Relaxed structures: Al(111) on HfC(001) (rock salt structure)

The metal film is strained to fit the substrate, and the learned potential PET-MAD placed it. DFT then relaxed the substrate's upper half and the film's two nearest planes, with the rest of the film rigid.

The substrate's slab alone (40 C and 40 Hf atoms), relaxed in r2SCAN+rVV10:
80
Lattice="3.2741 9.8222 0 -9.8222 3.2741 0 0 0 27.5579" pbc="T T F"
C -4.911 1.636 5.5
C -1.637 1.636 5.5
C -8.185 4.911 5.5
C -4.911 4.911 5.5
C -1.637 4.911 5.5
C 1.637 4.911 5.5
C -4.911 8.185 5.5
C -1.637 8.185 5.5
C 1.637 8.185 5.5
C -4.911 11.459 5.5
Hf 0 0 5.581
Hf -6.548 3.274 5.581
Hf -3.274 3.274 5.581
Hf 0 3.274 5.581
Hf -6.548 6.548 5.581
Hf -3.274 6.548 5.581
Hf 0 6.548 5.581
Hf -6.548 9.822 5.581
Hf -3.274 9.822 5.581
Hf 0 9.822 5.581
C 0 0 7.819
Hf -4.911 1.637 7.819
Hf -1.637 1.637 7.819
C -6.548 3.274 7.819
C -3.274 3.274 7.819
C 0 3.274 7.819
Hf -8.185 4.911 7.819
Hf -4.911 4.911 7.819
Hf -1.637 4.911 7.819
Hf 1.637 4.911 7.819
C -6.548 6.548 7.819
C -3.274 6.548 7.819
C 0 6.548 7.819
Hf -4.911 8.185 7.819
Hf -1.637 8.185 7.819
Hf 1.637 8.185 7.819
C -6.548 9.822 7.819
C -3.274 9.822 7.819
C 0 9.822 7.819
Hf -4.911 11.459 7.819
Hf 0 0 10.106
C -4.911 1.637 10.132
C -1.637 1.637 10.132
Hf -6.548 3.274 10.106
Hf -3.274 3.274 10.106
Hf 0 3.274 10.106
C -8.185 4.911 10.132
C -4.911 4.911 10.132
C -1.637 4.911 10.132
C 1.637 4.911 10.132
Hf -6.548 6.548 10.106
Hf -3.274 6.548 10.106
Hf 0 6.548 10.106
C -4.911 8.185 10.132
C -1.637 8.185 10.132
C 1.637 8.185 10.132
Hf -6.548 9.822 10.106
Hf -3.274 9.822 10.106
Hf 0 9.822 10.106
C -4.911 11.459 10.132
C 0 0 12.433
Hf -4.911 1.637 12.357
Hf -1.637 1.637 12.357
C -6.548 3.274 12.433
C -3.274 3.274 12.433
C 0 3.274 12.433
Hf -8.185 4.911 12.357
Hf -4.911 4.911 12.357
Hf -1.637 4.911 12.357
Hf 1.637 4.911 12.357
C -6.548 6.548 12.433
C -3.274 6.548 12.433
C 0 6.548 12.433
Hf -4.911 8.185 12.357
Hf -1.637 8.185 12.357
Hf 1.637 8.185 12.357
C -6.548 9.822 12.433
C -3.274 9.822 12.433
C 0 9.822 12.433
Hf -4.911 11.459 12.357

The strained film alone (60 Al atoms), relaxed in r2SCAN+rVV10:
60
Lattice="3.2741 9.8222 0 -9.8222 3.2741 0 0 0 27.5579" pbc="T T F"
Al -2.092 1.051 14.849
Al 0.527 2.361 14.849
Al -4.493 2.579 14.849
Al -1.874 3.889 14.849
Al -6.894 4.107 14.849
Al 0.745 5.198 14.849
Al -4.275 5.417 14.849
Al -1.655 6.726 14.849
Al -6.676 6.945 14.849
Al 0.964 8.036 14.849
Al -4.056 8.254 14.849
Al -1.437 9.564 14.849
Al -6.457 9.782 14.849
Al -3.838 11.092 14.849
Al -6.239 12.62 14.849
Al -1.147 2.43 17.128
Al -6.167 2.649 17.128
Al -3.547 3.958 17.128
Al -8.568 4.177 17.128
Al -0.928 5.268 17.128
Al -5.948 5.486 17.128
Al 1.691 6.578 17.128
Al -3.329 6.796 17.128
Al -8.349 7.014 17.128
Al -0.71 8.106 17.128
Al -5.73 8.324 17.128
Al 1.909 9.415 17.128
Al -3.111 9.633 17.128
Al -0.492 10.943 17.128
Al -5.512 11.161 17.128
Al -0.42 0.98 19.358
Al -2.821 2.508 19.358
Al -7.841 2.726 19.358
Al -0.202 3.817 19.358
Al -5.222 4.036 19.358
Al -2.603 5.345 19.358
Al -7.623 5.564 19.358
Al 0.017 6.655 19.358
Al -5.004 6.873 19.358
Al 2.636 7.965 19.358
Al -2.384 8.183 19.358
Al -7.405 8.401 19.358
Al 0.235 9.492 19.358
Al -4.785 9.711 19.358
Al -2.166 11.02 19.358
Al -2.093 1.053 21.662
Al 0.526 2.362 21.662
Al -4.494 2.581 21.662
Al -1.875 3.89 21.662
Al -6.895 4.108 21.662
Al 0.744 5.2 21.662
Al -4.276 5.418 21.662
Al -1.657 6.728 21.662
Al -6.677 6.946 21.662
Al 0.963 8.037 21.662
Al -4.058 8.256 21.662
Al -1.438 9.565 21.662
Al -6.459 9.783 21.662
Al -3.839 11.093 21.662
Al -6.24 12.621 21.662
